Relaxed structures from a DFT study of Si on C's site next to interstitial H in C (Fd-3m)

They can include metastable forms, forms that only their symmetry keeps from distorting, and reference structures, such as a clean host or a free molecule. Many lattices were held, and may come from another functional. Learned potentials proposed many of the starting structures, and made any amorphous part.

A supercell with the defect (95 C, 1 H and 1 Si atoms, charge +1), relaxed in r2SCAN:
97
Lattice="-7.1196 3.5598 3.5598 -7.1196 -5.3397 1.7799 0 1.7799 8.8994" pbc="T T T"
C -4.007 -2.228 1.327
C -2.235 -0.455 1.317
C -6.674 -4.895 2.219
C -4.899 -3.109 2.214
C -3.124 -1.341 2.221
C -4.892 0.434 2.241
C -1.363 0.431 2.196
C -7.568 -4.007 3.098
C -5.794 -2.201 3.083
C -7.559 -0.446 3.106
C -3.999 -0.442 3.115
C -5.779 1.336 3.114
C -2.217 1.334 3.131
C -6.697 -3.073 3.948
C -10.215 -3.124 4.033
C -8.451 -1.327 4.007
C -4.907 -1.307 3.982
C -6.68 0.444 3.989
C -3.115 0.448 4.013
C -8.455 2.216 3.996
C -4.894 2.227 4.005
C -11.118 -2.223 4.899
C -7.574 -2.205 4.892
C -3.977 -2.18 4.873
C -9.345 -0.442 4.886
C -5.79 -0.426 4.884
C -2.222 -0.438 4.898
C -7.563 1.315 4.868
C -4.005 1.341 4.898
C -5.784 3.116 4.886
C -6.687 2.192 5.749
C -8.484 -3.078 5.804
C -10.237 -1.321 5.776
C -6.708 -1.293 5.774
C -3.107 -1.322 5.789
C -8.467 0.448 5.777
C -4.897 0.45 5.783
C -1.363 0.462 5.818
C -3.122 2.233 5.79
C -11.113 -0.442 6.649
C -7.658 3.009 6.57
C -9.364 -2.198 6.674
C -5.824 -2.158 6.652
C -7.581 -0.426 6.673
C -4.001 -0.439 6.673
C -9.364 1.319 6.672
C -5.785 1.33 6.672
C -2.241 1.335 6.696
C -7.662 -3.894 6.779
C -11.989 -1.314 7.529
C -6.684 -3.079 7.587
C -8.462 -1.323 7.568
C -4.895 -1.326 7.554
C -10.243 0.439 7.556
C -6.679 0.448 7.563
C -3.115 0.436 7.574
C -8.485 2.196 7.552
C -4.866 2.192 7.576
Si -6.677 4.007 7.568
C -12.839 -0.32 8.314
C -11.124 -2.221 8.46
C -7.558 -2.2 8.474
C -9.343 -0.438 8.459
C -5.784 -0.442 8.453
C -7.561 1.333 8.452
C -3.989 1.309 8.454
C -5.664 3.018 8.559
C -12.132 0.651 9.159
C -8.447 -3.12 9.349
C -8.453 0.447 9.344
C -4.897 0.439 9.344
C -3.11 2.203 9.346
C -10.209 -1.36 9.35
C -6.676 -1.324 9.351
C -6.663 2.202 9.372
H -11.86 -0.05 10.029
C -9.321 -2.248 10.242
C -5.783 -2.221 10.231
C -7.561 -0.44 10.234
C -9.334 1.333 10.232
C -5.784 1.321 10.247
C -7.56 3.118 10.239
C -3.962 3.08 10.291
C -10.954 -0.6 10.392
C -8.449 -1.339 11.124
C -6.678 0.451 11.115
C -8.452 2.223 11.124
C -6.671 4.004 11.126
C -11.958 -1.4 11.211
C -10.198 0.435 11.156
C -9.313 -0.454 12.04
C -12.888 -0.444 12.026
C -11.125 1.328 12.01
C -9.34 3.107 12.008
C -7.557 4.89 12.012
C -12.012 0.445 12.908
C -10.236 2.224 12.897

A supercell with the defect (95 C, 1 H and 1 Si atoms, charge +1), relaxed in HSE06:
97
Lattice="-7.1196 3.5598 3.5598 -7.1196 -5.3397 1.7799 0 1.7799 8.8994" pbc="T T T"
C -4.006 -2.227 1.327
C -2.235 -0.454 1.315
C -6.674 -4.895 2.218
C -4.898 -3.109 2.214
C -3.123 -1.34 2.22
C -4.891 0.434 2.241
C -1.364 0.432 2.194
C -7.568 -4.007 3.099
C -5.791 -2.202 3.085
C -7.558 -0.446 3.106
C -3.999 -0.443 3.116
C -5.779 1.335 3.114
C -2.217 1.335 3.129
C -6.693 -3.073 3.95
C -10.215 -3.122 4.031
C -8.45 -1.327 4.006
C -4.903 -1.311 3.986
C -6.678 0.442 3.989
C -3.114 0.448 4.012
C -8.454 2.217 3.995
C -4.893 2.227 4.004
C -11.117 -2.223 4.898
C -7.572 -2.206 4.892
C -3.971 -2.182 4.875
C -9.343 -0.443 4.885
C -5.788 -0.428 4.885
C -2.221 -0.437 4.897
C -7.562 1.315 4.867
C -4.004 1.341 4.897
C -5.784 3.116 4.885
C -6.686 2.191 5.747
C -8.483 -3.077 5.802
C -10.236 -1.321 5.775
C -6.704 -1.295 5.774
C -3.104 -1.321 5.788
C -8.465 0.447 5.776
C -4.896 0.45 5.782
C -1.362 0.463 5.818
C -3.121 2.233 5.788
C -11.113 -0.442 6.648
C -7.661 3.006 6.565
C -9.364 -2.198 6.673
C -5.823 -2.159 6.655
C -7.579 -0.427 6.673
C -4 -0.439 6.673
C -9.363 1.319 6.671
C -5.784 1.331 6.672
C -2.241 1.336 6.696
C -7.664 -3.892 6.781
C -11.989 -1.316 7.527
C -6.684 -3.077 7.588
C -8.46 -1.323 7.567
C -4.895 -1.325 7.555
C -10.24 0.438 7.555
C -6.678 0.448 7.562
C -3.114 0.437 7.574
C -8.485 2.196 7.552
C -4.865 2.192 7.575
Si -6.68 4.004 7.566
C -12.833 -0.322 8.313
C -11.124 -2.221 8.458
C -7.558 -2.199 8.475
C -9.342 -0.438 8.456
C -5.784 -0.442 8.453
C -7.56 1.333 8.452
C -3.989 1.31 8.453
C -5.662 3.015 8.562
C -12.114 0.634 9.174
C -8.448 -3.118 9.349
C -10.211 -1.357 9.344
C -8.452 0.447 9.344
C -4.896 0.44 9.344
C -3.111 2.205 9.345
C -6.675 -1.323 9.352
C -6.662 2.201 9.373
H -11.93 -0.07 10.08
C -9.325 -2.243 10.24
C -5.783 -2.221 10.231
C -7.56 -0.44 10.234
C -9.332 1.335 10.232
C -5.783 1.32 10.247
C -7.559 3.119 10.239
C -3.962 3.082 10.289
C -10.965 -0.582 10.373
C -8.449 -1.338 11.122
C -6.676 0.45 11.116
C -8.45 2.224 11.124
C -6.671 4.005 11.127
C -11.959 -1.401 11.212
C -10.199 0.441 11.153
C -9.316 -0.452 12.037
C -12.889 -0.445 12.027
C -11.124 1.33 12.01
C -9.339 3.108 12.008
C -7.558 4.892 12.012
C -12.011 0.446 12.908
C -10.235 2.224 12.897

A supercell with the defect (95 C, 1 H and 1 Si atoms, charge +1), relaxed in PBEsol:
97
Lattice="-7.1196 3.5598 3.5598 -7.1196 -5.3397 1.7799 0 1.7799 8.8994" pbc="T T T"
C -4.006 -2.227 1.327
C -2.235 -0.455 1.315
C -6.674 -4.895 2.219
C -4.898 -3.109 2.214
C -3.123 -1.34 2.22
C -4.891 0.434 2.241
C -1.364 0.432 2.194
C -7.568 -4.007 3.098
C -5.791 -2.201 3.084
C -7.557 -0.446 3.105
C -3.997 -0.443 3.116
C -5.778 1.336 3.114
C -2.216 1.334 3.129
C -6.694 -3.073 3.949
C -10.214 -3.122 4.031
C -8.45 -1.326 4.005
C -4.904 -1.311 3.985
C -6.678 0.442 3.988
C -3.113 0.448 4.012
C -8.454 2.217 3.995
C -4.893 2.227 4.004
C -11.117 -2.223 4.897
C -7.572 -2.207 4.891
C -3.969 -2.182 4.876
C -9.343 -0.442 4.884
C -5.788 -0.428 4.885
C -2.219 -0.437 4.897
C -7.562 1.314 4.866
C -4.004 1.341 4.897
C -5.784 3.116 4.885
C -6.686 2.19 5.747
C -8.483 -3.077 5.802
C -10.236 -1.321 5.774
C -6.705 -1.295 5.773
C -3.103 -1.32 5.788
C -8.465 0.447 5.775
C -4.895 0.45 5.782
C -1.362 0.462 5.818
C -3.121 2.233 5.788
C -11.112 -0.442 6.647
C -7.663 3.004 6.563
C -9.364 -2.197 6.673
C -5.822 -2.158 6.655
C -7.579 -0.427 6.673
C -3.999 -0.439 6.673
C -9.363 1.318 6.67
C -5.784 1.331 6.671
C -2.242 1.336 6.696
C -7.665 -3.889 6.783
C -11.988 -1.317 7.526
C -6.684 -3.077 7.589
C -8.461 -1.323 7.567
C -4.894 -1.325 7.555
C -10.24 0.438 7.555
C -6.678 0.448 7.562
C -3.114 0.436 7.574
C -8.485 2.195 7.552
C -4.865 2.191 7.574
Si -6.679 4.004 7.566
C -12.83 -0.32 8.311
C -11.125 -2.221 8.457
C -7.558 -2.198 8.475
C -9.342 -0.438 8.456
C -5.784 -0.441 8.453
C -7.56 1.333 8.452
C -3.989 1.309 8.453
C -5.66 3.013 8.564
C -12.114 0.636 9.172
C -8.449 -3.118 9.348
C -10.213 -1.356 9.344
C -8.452 0.447 9.343
C -4.896 0.44 9.344
C -3.111 2.205 9.344
C -6.675 -1.323 9.352
C -6.663 2.201 9.373
H -11.947 -0.066 10.102
C -9.325 -2.243 10.24
C -5.782 -2.221 10.231
C -7.56 -0.44 10.234
C -9.332 1.335 10.232
C -5.783 1.32 10.247
C -7.559 3.119 10.239
C -3.96 3.081 10.29
C -10.964 -0.582 10.374
C -8.45 -1.338 11.122
C -6.676 0.45 11.116
C -8.45 2.224 11.124
C -6.672 4.004 11.126
C -11.96 -1.401 11.212
C -10.2 0.441 11.152
C -9.315 -0.452 12.037
C -12.889 -0.445 12.028
C -11.124 1.33 12.01
C -9.339 3.108 12.008
C -7.558 4.891 12.012
C -12.011 0.446 12.908
C -10.235 2.224 12.897

A supercell with the defect (95 C, 1 H and 1 Si atoms, charge +1), relaxed in RPBE:
97
Lattice="-7.1196 3.5598 3.5598 -7.1196 -5.3397 1.7799 0 1.7799 8.8994" pbc="T T T"
C -4.006 -2.227 1.327
C -2.235 -0.455 1.316
C -6.674 -4.895 2.219
C -4.899 -3.109 2.214
C -3.123 -1.34 2.22
C -4.892 0.434 2.241
C -1.363 0.432 2.196
C -7.569 -4.007 3.099
C -5.792 -2.201 3.084
C -7.558 -0.446 3.106
C -3.997 -0.443 3.116
C -5.779 1.336 3.114
C -2.216 1.334 3.13
C -6.697 -3.072 3.948
C -10.214 -3.122 4.032
C -8.45 -1.326 4.006
C -4.905 -1.309 3.984
C -6.679 0.443 3.988
C -3.113 0.448 4.013
C -8.454 2.217 3.995
C -4.894 2.227 4.004
C -11.117 -2.223 4.898
C -7.573 -2.206 4.892
C -3.972 -2.181 4.875
C -9.344 -0.442 4.885
C -5.789 -0.427 4.885
C -2.22 -0.437 4.898
C -7.562 1.315 4.867
C -4.004 1.341 4.897
C -5.784 3.116 4.886
C -6.686 2.191 5.748
C -8.483 -3.077 5.802
C -10.237 -1.321 5.775
C -6.706 -1.294 5.773
C -3.105 -1.321 5.789
C -8.466 0.448 5.776
C -4.896 0.45 5.783
C -1.362 0.462 5.818
C -3.122 2.233 5.789
C -11.113 -0.441 6.648
C -7.661 3.006 6.566
C -9.364 -2.197 6.674
C -5.823 -2.159 6.655
C -7.58 -0.426 6.674
C -4 -0.439 6.673
C -9.363 1.318 6.671
C -5.784 1.331 6.672
C -2.242 1.336 6.696
C -7.664 -3.891 6.782
C -11.989 -1.316 7.528
C -6.682 -3.078 7.588
C -8.461 -1.323 7.568
C -4.895 -1.326 7.555
C -10.241 0.438 7.556
C -6.678 0.448 7.563
C -3.115 0.436 7.574
C -8.485 2.196 7.553
C -4.865 2.192 7.574
Si -6.678 4.005 7.567
C -12.835 -0.32 8.311
C -11.125 -2.221 8.459
C -7.558 -2.199 8.475
C -9.343 -0.438 8.458
C -5.784 -0.442 8.453
C -7.561 1.334 8.452
C -3.989 1.31 8.454
C -5.662 3.015 8.563
C -12.125 0.646 9.166
C -8.448 -3.119 9.349
C -10.21 -1.358 9.347
C -8.453 0.447 9.344
C -4.897 0.44 9.344
C -3.111 2.204 9.345
C -6.676 -1.323 9.352
C -6.664 2.202 9.373
H -11.904 -0.073 10.051
C -9.323 -2.246 10.241
C -5.783 -2.221 10.232
C -7.561 -0.44 10.234
C -9.334 1.334 10.232
C -5.783 1.321 10.247
C -7.559 3.119 10.239
C -3.961 3.08 10.291
C -10.958 -0.593 10.385
C -8.45 -1.338 11.123
C -6.677 0.451 11.116
C -8.451 2.224 11.124
C -6.671 4.005 11.126
C -11.959 -1.4 11.212
C -10.199 0.439 11.154
C -9.315 -0.453 12.039
C -12.889 -0.444 12.026
C -11.125 1.329 12.01
C -9.339 3.108 12.008
C -7.558 4.891 12.012
C -12.011 0.446 12.908
C -10.236 2.224 12.897
